Relaxed crystal structures

TaBC (Cmcm), relaxed in r2SCAN:
{"group": "Cmcm", "cell": {"a": 3.15, "b": 11.381, "c": 3.13}, "sites": [["Ta", "4c", 0, 0.1313, 0.25], ["B", "4c", 0, 0.4652, 0.25], ["C", "4c", 0, 0.329, 0.25]]}

UBC (Cmcm), relaxed in PBEsol:
{"group": "Cmcm", "cell": {"a": 3.597, "b": 11.846, "c": 3.242}, "sites": [["U", "4c", 0, 0.1375, 0.25], ["B", "4c", 0, 0.4659, 0.25], ["C", "4c", 0, 0.3328, 0.25]]}

UCN (C2/m), relaxed in r2SCAN:
{"group": "C2/m", "cell": {"a": 6.501, "b": 3.743, "c": 6.51, "beta": 96.32}, "sites": [["U", "4i", 0.6433, 0, 0.2727], ["N", "4i", 0.6838, 0, 0.625], ["C", "4i", 0.9326, 0, 0.0688]]}

PaCN (C2/m), relaxed in r2SCAN:
{"group": "C2/m", "cell": {"a": 6.597, "b": 3.806, "c": 6.628, "beta": 96.4}, "sites": [["Pa", "4i", 0.6463, 0, 0.2729], ["N", "4i", 0.6817, 0, 0.6237], ["C", "4i", 0.9307, 0, 0.0647]]}

HfWC (P3m1), relaxed in r2SCAN:
{"group": "P3m1", "cell": {"a": 3.111, "c": 5.009}, "sites": [["W", "1a", 0, 0, 0], ["Hf", "1b", "1/3", "2/3", 0.493], ["C", "1c", "2/3", "1/3", 0.7632]]}

TiTaC (R-3m), relaxed in r2SCAN:
{"group": "R-3m", "cell": {"a": 3.094, "c": 29.293}, "sites": [["Ta", "6c", 0, 0, 0.376], ["Ti", "6c", 0, 0, 0.791], ["C", "6c", 0, 0, 0.0847]]}

TaNbC (P3m1), relaxed in PBEsol:
{"group": "P3m1", "cell": {"a": 3.102, "c": 4.937}, "sites": [["Ta", "1a", 0, 0, 0], ["Nb", "1b", "1/3", "2/3", 0.4972], ["C", "1c", "2/3", "1/3", 0.7505]]}

TaNbC (Pnma), relaxed in PBEsol:
{"group": "Pnma", "cell": {"a": 10.85, "b": 3.064, "c": 4.932}, "sites": [["Ta", "4c", 0.9553, 0.25, 0.7507], ["Nb", "4c", 0.2957, 0.25, 0.2368], ["C", "4c", 0.1232, 0.25, -0.007]]}
